Relaxed structures from a DFT study of O at the coincidence interface of Cu(001) with TiN(001)

They can include metastable forms and reference structures, such as a clean host or a free molecule. Learned potentials proposed many of the starting structures, and made any amorphous part.

A periodic cell (Cu105N36OTi36), relaxed in r2SCAN with the first 31 atoms held:
178
Lattice="-7.5849 5.0566 0 -5.0566 -7.5849 0 3.7924 -2.5283 23.6599" pbc="T T T"
Ti -2.956 -7.203 19.231
Ti -5.434 -5.484 19.231
N -3.381 -5.057 19.236
Ti -1.305 -4.626 19.229
Ti -8.009 -3.838 19.235
Ti -3.754 -2.96 19.229
N -1.678 -2.529 19.236
Ti 0.374 -2.102 19.231
N 2.525 -1.682 19.234
Ti -2.104 -0.383 19.231
N -0.001 -0.001 19.191
Ti -4.635 1.309 19.235
N -2.529 1.681 19.234
N -0.866 -6.723 19.313
N 0.861 -4.191 19.315
N -5.921 -3.395 19.315
Ti -6.322 -1.265 19.269
N -4.193 -0.863 19.313
Cu -1.182 -6.408 21.412
Cu 1.172 -3.877 21.412
Cu -6.232 -3.709 21.412
Cu -3.877 -1.178 21.412
Cu -6.346 -6.317 21.674
Cu -3.788 -6.297 21.678
Cu -1.272 -1.289 21.678
Cu 1.286 -1.269 21.674
Cu -1.25 -8.886 21.751
Cu -3.756 -3.778 21.751
Cu -1.303 -3.808 21.751
Cu -3.809 1.3 21.751
Cu -6.322 -1.265 21.855
Cu -5.031 -6.313 1.534
Cu -10.079 -3.784 1.524
Cu -7.552 -3.774 1.525
Cu -5.011 -3.786 1.547
Cu -2.49 -3.776 1.541
Cu -7.544 -1.261 1.536
Cu -2.504 -1.256 1.549
Cu -10.063 -1.241 1.544
Cu -5.02 -1.237 1.537
Cu -7.556 1.287 1.548
Cu -5.013 1.274 1.525
Cu -2.489 1.283 1.522
Cu -7.539 3.813 1.531
Cu -8.791 -5.034 3.305
Cu -6.271 -5.035 3.303
Cu -3.734 -5.039 3.319
Cu -11.315 -2.504 3.31
Cu -8.797 -2.516 3.318
Cu -6.263 -2.504 3.316
Cu -3.741 -2.502 3.329
Cu -1.21 -2.496 3.324
Cu -8.787 0.016 3.324
Cu -6.262 0.023 3.319
Cu -3.729 0.031 3.324
Cu -1.216 0.018 3.318
Cu -6.26 2.549 3.302
Cu -4.989 -6.287 5.074
Cu -10.038 -3.787 5.093
Cu -7.51 -3.778 5.089
Cu -5.002 -3.776 5.086
Cu -2.454 -3.767 5.082
Cu -10.042 -1.25 5.107
Cu -7.51 -1.241 5.097
Cu -4.98 -1.226 5.098
Cu -2.445 -1.224 5.126
Cu 0.089 -1.237 5.081
Cu -7.499 1.304 5.083
Cu -4.977 1.318 5.093
Cu -2.45 1.321 5.101
Cu -8.749 -2.55 6.845
Cu -3.712 -2.536 6.841
Cu -8.764 0.062 6.849
Cu -6.236 0.08 6.849
Cu -3.7 0.103 6.844
Cu -3.711 -7.616 6.86
Cu -6.256 -5.012 6.94
Cu -3.749 -5.045 6.855
Cu -6.225 -2.516 6.866
Cu -1.11 -2.488 6.865
Cu -1.128 0.106 6.861
Cu -6.197 2.566 6.943
Cu -8.753 -4.999 6.967
Cu -2.396 -1.146 8.41
Cu -2.425 -6.403 8.456
Cu -4.936 -1.266 8.531
Cu -7.456 -1.139 8.543
Cu -2.458 -3.759 8.583
Cu -4.923 -6.303 8.697
Cu -7.487 -3.641 8.703
Cu 0.187 -1.221 8.728
Cu -4.95 1.238 8.655
Cu -4.953 -3.813 8.769
Cu -7.54 1.366 8.786
Cu -2.4 1.517 8.95
Cu -9.926 -3.925 9.087
Cu -3.327 -5.226 10.245
Cu -1.617 -2.302 10.26
Cu -3.417 -0.159 10.27
Cu -6.257 -2.466 10.4
Cu -8.75 -1.903 10.352
Cu -1.015 0.022 10.426
Cu -6.312 0.069 10.37
Cu -3.57 -7.551 10.675
Cu -5.683 -5.132 10.901
Cu -1.092 -4.549 10.985
Cu -3.839 -3.064 10.971
Cu 0.646 -2.323 10.975
Cu -4.645 1.83 10.98
Cu -7.992 -4.065 11.051
O -4.803 -1.155 11.115
Ti -4.276 -0.861 12.932
N -2.998 -7.183 12.953
N -5.52 -5.48 12.958
Ti -3.4 -5.1 12.964
N -1.279 -4.648 12.985
Ti -10.148 -4.143 13.018
N -8.042 -3.796 13.016
N -3.825 -2.969 13.017
Ti -1.718 -2.507 12.992
N 0.404 -2.129 12.997
Ti -8.407 -1.678 12.985
N -2.149 -0.444 12.987
Ti -0.043 -0.012 12.979
Ti -6.749 0.807 13.049
N -4.66 1.234 12.978
Ti -2.554 1.594 12.993
Ti -5.943 -3.362 13.058
N -6.389 -1.281 13.121
N -3.395 -5.068 15.018
N -1.707 -2.539 15.033
N -0.028 -0.009 15.018
N -2.551 1.673 15.03
N -5.081 3.364 15.04
Ti -2.971 -7.166 15.084
Ti -5.502 -5.493 15.06
Ti -1.293 -4.648 15.075
Ti -8.037 -3.802 15.075
N -5.923 -3.387 15.074
Ti -3.805 -2.956 15.093
Ti 0.397 -2.109 15.072
N -8.456 -1.692 15.058
Ti -6.346 -1.274 15.146
N -4.243 -0.853 15.065
Ti -2.144 -0.44 15.096
N -6.763 0.838 15.073
Ti -4.649 1.258 15.081
N -2.961 -7.169 17.192
Ti -0.856 -6.747 17.198
N -5.485 -5.482 17.187
Ti -3.375 -5.07 17.155
N -1.274 -4.639 17.196
Ti 0.832 -4.222 17.185
N -8.015 -3.796 17.201
Ti -5.912 -3.374 17.182
N -3.804 -2.956 17.201
Ti -1.703 -2.527 17.156
N 0.407 -2.111 17.189
Ti 2.517 -1.684 17.154
Ti -4.228 -0.849 17.198
N -2.122 -0.423 17.199
Ti -0.013 -0.002 17.155
N -4.648 1.26 17.203
Ti -2.539 1.675 17.154
N -6.333 -1.268 17.25
Cu -5.04 -7.578 23.412
Cu -2.495 -7.553 23.386
Cu 0.019 -7.604 23.427
Cu -2.487 -5.083 23.426
Cu -7.532 -5.025 23.421
Cu -5.063 -5.036 23.39
Cu -0.005 -5.049 23.425
Cu -5.011 -2.514 23.421
Cu -2.532 -2.493 23.43
Cu 0.041 -2.537 23.385
Cu 2.512 -2.544 23.428
Cu -5.043 0.03 23.424
Cu -2.528 -0.019 23.389

A periodic cell (Cu105N36OTi36), relaxed in r2SCAN with the first 31 atoms held:
178
Lattice="-7.5849 5.0566 0 -5.0566 -7.5849 0 3.7924 -2.5283 23.6599" pbc="T T T"
Ti -2.956 -7.203 19.231
Ti -5.434 -5.484 19.231
N -3.381 -5.057 19.236
Ti -1.305 -4.626 19.229
Ti -8.009 -3.838 19.235
Ti -3.754 -2.96 19.229
N -1.678 -2.529 19.236
Ti 0.374 -2.102 19.231
N 2.525 -1.682 19.234
Ti -2.104 -0.383 19.231
N -0.001 -0.001 19.191
Ti -4.635 1.309 19.235
N -2.529 1.681 19.234
N -0.866 -6.723 19.313
N 0.861 -4.191 19.315
N -5.921 -3.395 19.315
Ti -6.322 -1.265 19.269
N -4.193 -0.863 19.313
Cu -1.182 -6.408 21.412
Cu 1.172 -3.877 21.412
Cu -6.232 -3.709 21.412
Cu -3.877 -1.178 21.412
Cu -6.346 -6.317 21.674
Cu -3.788 -6.297 21.678
Cu -1.272 -1.289 21.678
Cu 1.286 -1.269 21.674
Cu -1.25 -8.886 21.751
Cu -3.756 -3.778 21.751
Cu -1.303 -3.808 21.751
Cu -3.809 1.3 21.751
Cu -6.322 -1.265 21.855
Cu -5.068 -6.328 1.525
Cu -10.117 -3.799 1.522
Cu -7.589 -3.786 1.527
Cu -5.052 -3.802 1.549
Cu -2.53 -3.794 1.54
Cu -10.098 -1.259 1.544
Cu -7.582 -1.279 1.545
Cu -5.062 -1.253 1.546
Cu -2.546 -1.272 1.544
Cu -7.592 1.271 1.55
Cu -5.055 1.255 1.528
Cu -2.527 1.267 1.522
Cu -7.576 3.797 1.525
Cu -6.323 -5.065 3.303
Cu -3.791 -5.074 3.313
Cu -11.376 -2.526 3.308
Cu -8.858 -2.537 3.324
Cu -6.32 -2.532 3.335
Cu -3.798 -2.53 3.328
Cu -1.267 -2.515 3.314
Cu -8.844 -0.003 3.328
Cu -6.323 0 3.334
Cu -3.785 0.005 3.324
Cu -1.267 -0.006 3.308
Cu -6.321 2.533 3.302
Cu -3.793 2.526 3.293
Cu -5.069 -6.334 5.096
Cu -10.124 -3.809 5.098
Cu -7.604 -3.838 5.073
Cu -5.052 -3.84 5.086
Cu -2.529 -3.795 5.074
Cu -10.129 -1.278 5.112
Cu -7.602 -1.27 5.107
Cu -5.04 -1.263 5.107
Cu -2.514 -1.255 5.113
Cu 0.011 -1.256 5.096
Cu -7.591 1.307 5.086
Cu -5.039 1.305 5.072
Cu -2.519 1.277 5.099
Cu -6.322 -2.628 6.774
Cu -3.751 -2.583 6.847
Cu -8.891 0.049 6.847
Cu -6.32 0.094 6.774
Cu -3.806 -7.627 6.897
Cu -3.825 -5.099 6.903
Cu -8.856 -2.607 6.852
Cu -1.232 -2.492 6.902
Cu -1.251 0.037 6.897
Cu -3.786 0.074 6.853
Cu -6.357 -5.087 6.955
Cu -3.793 2.526 6.977
Cu -6.284 2.552 6.954
Cu -5.123 -1.345 8.367
Cu -7.519 -1.189 8.367
Cu -2.502 -6.476 8.548
Cu -2.553 -1.114 8.547
Cu -5.126 -6.353 8.722
Cu -4.986 -3.848 8.74
Cu -2.529 -3.795 8.667
Cu -7.516 -3.699 8.713
Cu 0.069 -1.24 8.72
Cu -5.126 1.166 8.714
Cu -7.655 1.312 8.74
Cu -9.992 -3.967 9.01
Cu -2.651 1.435 9.012
Cu -3.512 -5.292 10.267
Cu -1.543 -2.298 10.265
Cu -8.507 -1.753 10.328
Cu -4.132 -0.781 10.328
Cu -6.15 -2.468 10.37
Cu -6.489 -0.067 10.372
Cu -6.69 2.461 10.746
Cu -5.948 -4.995 10.75
Cu -3.03 -7.64 10.911
Cu -2.024 0.048 10.911
O -5.056 -7.574 10.961
Cu -1.25 -4.524 11.015
Cu -8.209 -4.001 11.04
Cu -3.804 -3.065 11.016
Cu -4.431 1.467 11.04
Ti -0.001 0.001 12.791
N -2.966 -7.173 12.995
N -5.49 -5.47 12.96
Ti -3.391 -5.078 13.001
N -1.264 -4.64 13
N -8.019 -3.797 13.022
Ti -5.911 -3.334 13.01
N -3.793 -2.948 13
Ti -1.665 -2.507 13
N 0.432 -2.117 12.957
Ti -8.38 -1.683 12.977
N -6.321 -1.266 13.032
Ti -4.262 -0.847 12.977
N -2.091 -0.414 12.995
Ti -6.731 0.804 13.009
N -4.622 1.265 13.022
Ti -7.559 -5.881 13.052
Ti -5.085 3.35 13.051
N -3.37 -5.056 15.031
N -1.687 -2.531 15.03
N -8.433 -1.687 15.049
N -4.21 -0.844 15.048
N -0.001 -0.001 15.032
Ti -2.969 -7.168 15.081
N -7.582 -5.896 15.056
Ti -5.466 -5.491 15.087
Ti -1.266 -4.649 15.073
Ti -8.009 -3.777 15.09
N -5.898 -3.373 15.057
Ti -3.793 -2.937 15.074
Ti 0.409 -2.094 15.087
Ti -6.321 -1.265 15.122
Ti -2.089 -0.419 15.081
N -6.745 0.841 15.057
Ti -4.637 1.247 15.091
N -5.062 3.366 15.055
N -2.95 -7.166 17.192
Ti -0.834 -6.74 17.192
N -5.475 -5.478 17.195
Ti -3.373 -5.062 17.151
N -1.266 -4.636 17.195
Ti 0.841 -4.222 17.183
N -8.006 -3.789 17.206
Ti -5.9 -3.364 17.183
N -3.793 -2.95 17.195
Ti -1.686 -2.523 17.152
N 0.415 -2.108 17.194
Ti 2.518 -1.684 17.154
N -6.322 -1.264 17.24
Ti -4.225 -0.847 17.192
N -2.109 -0.42 17.192
Ti -0.001 -0.002 17.171
N -4.638 1.261 17.206
Ti -2.52 1.681 17.153
Cu -2.514 -7.56 23.386
Cu 0.003 -7.61 23.424
Cu -2.507 -5.086 23.431
Cu -0.03 -5.061 23.425
Cu -7.55 -5.034 23.422
Cu -5.079 -5.042 23.387
Cu 2.49 -2.554 23.422
Cu -5.03 -2.526 23.425
Cu -2.552 -2.501 23.432
Cu 0.02 -2.544 23.388
Cu -5.062 0.023 23.424
Cu -2.546 -0.028 23.387
Cu -0.002 -0.001 23.412

A periodic cell (Cu104N36OTi36), relaxed in r2SCAN with the first 31 atoms held:
177
Lattice="-7.5849 5.0566 0 -5.0566 -7.5849 0 3.7924 -2.5283 23.6599" pbc="T T T"
Ti -2.956 -7.203 19.231
Ti -5.434 -5.484 19.231
N -3.381 -5.057 19.236
Ti -1.305 -4.626 19.229
Ti -8.009 -3.838 19.235
Ti -3.754 -2.96 19.229
N -1.678 -2.529 19.236
Ti 0.374 -2.102 19.231
N 2.525 -1.682 19.234
Ti -2.104 -0.383 19.231
N -0.001 -0.001 19.191
Ti -4.635 1.309 19.235
N -2.529 1.681 19.234
N -0.866 -6.723 19.313
N 0.861 -4.191 19.315
N -5.921 -3.395 19.315
Ti -6.322 -1.265 19.269
N -4.193 -0.863 19.313
Cu -1.182 -6.408 21.412
Cu 1.172 -3.877 21.412
Cu -6.232 -3.709 21.412
Cu -3.877 -1.178 21.412
Cu -6.346 -6.317 21.674
Cu -3.788 -6.297 21.678
Cu -1.272 -1.289 21.678
Cu 1.286 -1.269 21.674
Cu -1.25 -8.886 21.751
Cu -3.756 -3.778 21.751
Cu -1.303 -3.808 21.751
Cu -3.809 1.3 21.751
Cu -6.322 -1.265 21.855
Cu -5.088 -6.33 1.536
Cu -10.135 -3.801 1.53
Cu -7.611 -3.79 1.528
Cu -2.548 -3.796 1.55
Cu -7.602 -1.28 1.543
Cu -5.078 -1.256 1.544
Cu -5.071 1.257 1.528
Cu -2.545 1.264 1.529
Cu -7.597 3.793 1.538
Cu -5.07 -3.807 1.554
Cu -10.122 -1.262 1.553
Cu -2.561 -1.275 1.555
Cu -7.613 1.27 1.554
Cu -6.358 -5.06 3.31
Cu -3.823 -5.071 3.333
Cu -11.402 -2.532 3.323
Cu -8.883 -2.545 3.33
Cu -6.348 -2.535 3.327
Cu -3.828 -2.53 3.337
Cu -1.296 -2.526 3.337
Cu -8.875 -0.011 3.333
Cu -6.342 -0.002 3.323
Cu -3.816 0.007 3.333
Cu -1.299 -0.01 3.324
Cu -6.341 2.525 3.312
Cu -3.822 2.523 3.312
Cu -5.114 -6.323 5.09
Cu -10.15 -3.82 5.118
Cu -7.623 -3.821 5.104
Cu -5.119 -3.813 5.103
Cu -2.573 -3.807 5.097
Cu -10.159 -1.287 5.124
Cu -7.61 -1.274 5.094
Cu -5.092 -1.258 5.113
Cu -2.564 -1.255 5.127
Cu -0.023 -1.272 5.097
Cu -7.603 1.261 5.087
Cu -5.088 1.282 5.111
Cu -2.561 1.283 5.111
Cu -8.865 -2.579 6.841
Cu -8.874 0.007 6.845
Cu -3.862 -7.651 6.882
Cu -3.909 -5.091 6.878
Cu -6.368 -2.558 6.884
Cu -3.859 -2.569 6.854
Cu -1.268 -2.543 6.851
Cu -6.365 0.019 6.886
Cu -3.836 0.066 6.875
Cu -1.289 0.055 6.879
Cu -6.342 2.518 6.939
Cu -6.406 -5.063 6.989
Cu -3.834 2.535 6.979
Cu -2.553 -6.425 8.443
Cu -2.573 -1.201 8.448
Cu -2.597 -3.831 8.55
Cu -5.113 -1.338 8.575
Cu -7.638 -1.196 8.631
Cu -5.127 -6.366 8.739
Cu -7.659 -3.706 8.693
Cu -0.087 -1.299 8.673
Cu -5.088 1.232 8.679
Cu -5.088 -3.869 8.829
Cu -7.655 1.294 8.759
Cu -2.632 1.427 9.1
Cu -1.73 -2.446 10.248
Cu -3.845 -7.672 10.328
Cu -3.369 -5.285 10.284
Cu -6.353 -2.446 10.406
Cu -8.945 -2.098 10.383
Cu -3.767 -0.615 10.369
Cu -6.3 -0.005 10.38
Cu -1.307 -0.103 10.546
Cu 0.568 -2.539 10.884
Cu -5.66 -5.293 10.964
Cu -1.093 -4.696 10.958
Cu -7.864 -4.223 11.038
O -10.119 -3.991 10.993
Cu -3.987 -3.028 10.98
Cu -4.5 1.518 11.028
Ti -10.12 -4.134 12.896
Ti -5.03 -7.578 13.01
N -2.94 -7.154 13.042
N -5.472 -5.481 12.983
Ti -3.342 -5.094 12.969
N -1.239 -4.647 12.975
N -8.003 -3.793 13.027
Ti -5.9 -3.346 13.019
N -3.788 -2.95 12.982
Ti -1.679 -2.481 12.952
N 0.448 -2.108 12.977
Ti -8.364 -1.678 13.025
N -6.311 -1.268 13.014
Ti -4.254 -0.858 12.979
N -2.078 -0.418 12.971
Ti -6.717 0.808 13.037
N -4.615 1.272 13.018
Ti -2.497 1.6 13.033
N -5.049 -7.586 15.027
N -7.572 -5.906 15.046
N -3.358 -5.056 15.021
N -10.106 -4.21 15.05
N -1.675 -2.528 15.01
N -4.207 -0.845 15.044
Ti -2.924 -7.168 15.105
Ti -5.46 -5.469 15.072
Ti -1.265 -4.623 15.073
Ti -8.011 -3.808 15.09
N -5.891 -3.374 15.057
Ti -3.778 -2.95 15.07
Ti 0.441 -2.111 15.081
N -8.412 -1.682 15.062
Ti -6.303 -1.268 15.119
Ti -2.112 -0.441 15.082
N -6.733 0.841 15.064
Ti -4.626 1.285 15.088
Ti -2.531 -9.265 17.171
N -2.944 -7.164 17.204
Ti -0.833 -6.74 17.183
N -5.471 -5.477 17.19
Ti -3.364 -5.061 17.158
N -1.258 -4.634 17.195
Ti 0.848 -4.218 17.174
N -8 -3.793 17.206
Ti -5.894 -3.365 17.182
N -3.789 -2.95 17.191
Ti -1.687 -2.522 17.153
N 0.421 -2.109 17.192
N -6.316 -1.264 17.24
Ti -4.216 -0.846 17.185
N -2.106 -0.422 17.195
Ti 0.004 -0.003 17.151
N -4.634 1.262 17.204
Ti -2.522 1.678 17.152
Cu -2.524 -7.564 23.39
Cu -0.007 -7.611 23.428
Cu -2.516 -5.089 23.432
Cu -0.037 -5.064 23.428
Cu -7.563 -5.037 23.429
Cu -5.091 -5.042 23.389
Cu 2.482 -2.556 23.425
Cu -5.043 -2.528 23.428
Cu -2.563 -2.499 23.431
Cu 0.013 -2.546 23.392
Cu -5.072 0.023 23.43
Cu -2.556 -0.027 23.39
Cu -0.011 -0.001 23.414

A periodic cell (Cu104N36OTi36), relaxed in r2SCAN with the first 31 atoms held:
177
Lattice="-7.5849 5.0566 0 -5.0566 -7.5849 0 3.7924 -2.5283 23.6599" pbc="T T T"
Ti -2.956 -7.203 19.231
Ti -5.434 -5.484 19.231
N -3.381 -5.057 19.236
Ti -1.305 -4.626 19.229
Ti -8.009 -3.838 19.235
Ti -3.754 -2.96 19.229
N -1.678 -2.529 19.236
Ti 0.374 -2.102 19.231
N 2.525 -1.682 19.234
Ti -2.104 -0.383 19.231
N -0.001 -0.001 19.191
Ti -4.635 1.309 19.235
N -2.529 1.681 19.234
N -0.866 -6.723 19.313
N 0.861 -4.191 19.315
N -5.921 -3.395 19.315
Ti -6.322 -1.265 19.269
N -4.193 -0.863 19.313
Cu -1.182 -6.408 21.412
Cu 1.172 -3.877 21.412
Cu -6.232 -3.709 21.412
Cu -3.877 -1.178 21.412
Cu -6.346 -6.317 21.674
Cu -3.788 -6.297 21.678
Cu -1.272 -1.289 21.678
Cu 1.286 -1.269 21.674
Cu -1.25 -8.886 21.751
Cu -3.756 -3.778 21.751
Cu -1.303 -3.808 21.751
Cu -3.809 1.3 21.751
Cu -6.322 -1.265 21.855
Cu -7.672 -3.752 1.548
Cu -5.129 1.3 1.542
Cu -2.606 1.306 1.54
Cu -5.146 -6.294 1.559
Cu -10.193 -3.765 1.554
Cu -5.133 -3.764 1.575
Cu -2.607 -3.756 1.573
Cu -10.18 -1.227 1.583
Cu -7.663 -1.241 1.565
Cu -5.137 -1.214 1.552
Cu -2.618 -1.237 1.564
Cu -7.67 1.311 1.569
Cu -7.652 3.83 1.563
Cu -6.457 -5.006 3.341
Cu -6.426 0.06 3.345
Cu -3.905 0.075 3.346
Cu -1.4 0.056 3.341
Cu -3.919 -5.009 3.356
Cu -11.49 -2.482 3.36
Cu -8.965 -2.502 3.368
Cu -6.435 -2.474 3.352
Cu -3.915 -2.455 3.36
Cu -1.379 -2.467 3.365
Cu -8.952 0.052 3.362
Cu -6.419 2.569 3.351
Cu -3.909 2.569 3.357
Cu -5.259 -6.254 5.121
Cu -5.236 -3.719 5.125
Cu -2.688 -3.708 5.117
Cu -10.262 -1.202 5.123
Cu -7.707 -1.21 5.125
Cu -5.213 -1.157 5.146
Cu -0.155 -1.192 5.115
Cu -7.7 1.331 5.141
Cu -10.263 -3.763 5.165
Cu -7.722 -3.757 5.159
Cu -2.692 -1.138 5.155
Cu -5.195 1.324 5.198
Cu -2.696 1.347 5.202
Cu -4.044 -4.985 6.849
Cu -8.996 0.099 6.846
Cu -4.015 -7.511 6.855
Cu -8.982 -2.454 6.862
Cu -4.016 -2.397 6.851
Cu -1.454 -2.399 6.869
Cu -6.488 -2.48 6.961
Cu -6.475 0.057 7.001
Cu -1.457 0.125 6.997
Cu -6.525 2.584 6.967
Cu -3.986 2.602 7.022
Cu -6.525 -4.975 7.058
Cu -3.995 0.12 7.072
Cu -2.623 -6.203 8.492
Cu -2.935 -3.674 8.498
Cu -10.418 -3.559 8.609
Cu -7.975 1.377 8.638
Cu -5.108 -6.28 8.738
Cu -7.881 -3.585 8.725
Cu -2.686 -1.202 8.676
Cu -5.227 -1.5 8.799
Cu -0.23 -1.199 8.807
Cu -7.691 -1.084 8.811
O -4.332 1.202 9.127
Cu -5.493 -3.903 9.184
Cu -7.429 -5.991 9.367
Cu -6.148 0.706 9.914
Cu -1.764 -2.688 10.304
Cu -3.318 -5.024 10.364
Cu -9.129 -2.22 10.407
Cu -4.6 2.722 10.372
Cu -3.958 -7.467 10.499
Cu -3.982 -0.235 10.453
Cu -0.844 -4.86 10.927
Cu -4.097 -2.711 10.883
Cu -1.527 -0.333 10.877
Cu 0.515 -2.241 10.985
Cu -6.398 -1.522 10.992
Cu -5.581 -5.559 11.076
Cu -7.491 -3.902 11.059
Ti -10.051 -4.208 12.949
Ti -4.97 -7.615 13.017
N -2.887 -7.202 12.993
N -5.416 -5.503 13.027
Ti -3.29 -5.117 12.951
N -1.19 -4.679 12.957
N -7.934 -3.83 13.002
Ti -5.802 -3.395 13.046
N -3.746 -2.968 12.951
Ti -1.645 -2.556 12.965
N 0.49 -2.144 12.984
Ti -8.379 -1.724 13.015
N -6.266 -1.301 13.001
Ti -4.166 -0.87 12.993
N -2.027 -0.451 12.954
Ti -6.624 0.804 12.976
N -4.566 1.223 12.964
Ti -2.534 1.619 12.989
N -5.013 -7.612 15.033
N -3.321 -5.08 15.017
N -10.07 -4.241 15.027
N -1.639 -2.555 15.015
N -6.697 0.818 15.035
N -2.488 1.658 15.023
Ti -2.897 -7.189 15.091
Ti -5.433 -5.5 15.07
Ti -1.214 -4.655 15.063
Ti -7.967 -3.826 15.069
N -5.855 -3.394 15.065
Ti -3.739 -2.973 15.082
Ti 0.471 -2.143 15.054
N -8.38 -1.708 15.056
Ti -6.277 -1.282 15.092
N -4.171 -0.865 15.055
Ti -2.071 -0.448 15.063
Ti -4.599 1.244 15.077
Ti -2.512 -9.28 17.157
Ti -5.035 -7.595 17.156
N -2.93 -7.176 17.197
Ti -0.826 -6.751 17.182
N -5.457 -5.489 17.187
Ti -3.344 -5.072 17.162
N -1.24 -4.645 17.187
Ti 0.867 -4.227 17.18
N -7.984 -3.801 17.197
Ti -5.872 -3.377 17.182
N -3.774 -2.961 17.192
Ti -1.677 -2.539 17.151
N 0.435 -2.12 17.182
N -6.302 -1.275 17.223
Ti -4.197 -0.855 17.181
N -2.089 -0.431 17.184
N -4.62 1.252 17.201
Ti -2.517 1.669 17.156
Cu -0.039 -7.588 23.445
Cu -2.549 -7.546 23.4
Cu -2.551 -5.065 23.447
Cu -0.066 -5.052 23.433
Cu -7.591 -5.019 23.444
Cu -5.121 -5.023 23.396
Cu -5.074 -2.515 23.442
Cu -2.596 -2.476 23.434
Cu -0.016 -2.525 23.402
Cu 2.458 -2.536 23.433
Cu -5.103 0.046 23.436
Cu -2.583 -0.007 23.399
Cu -0.041 0.021 23.423
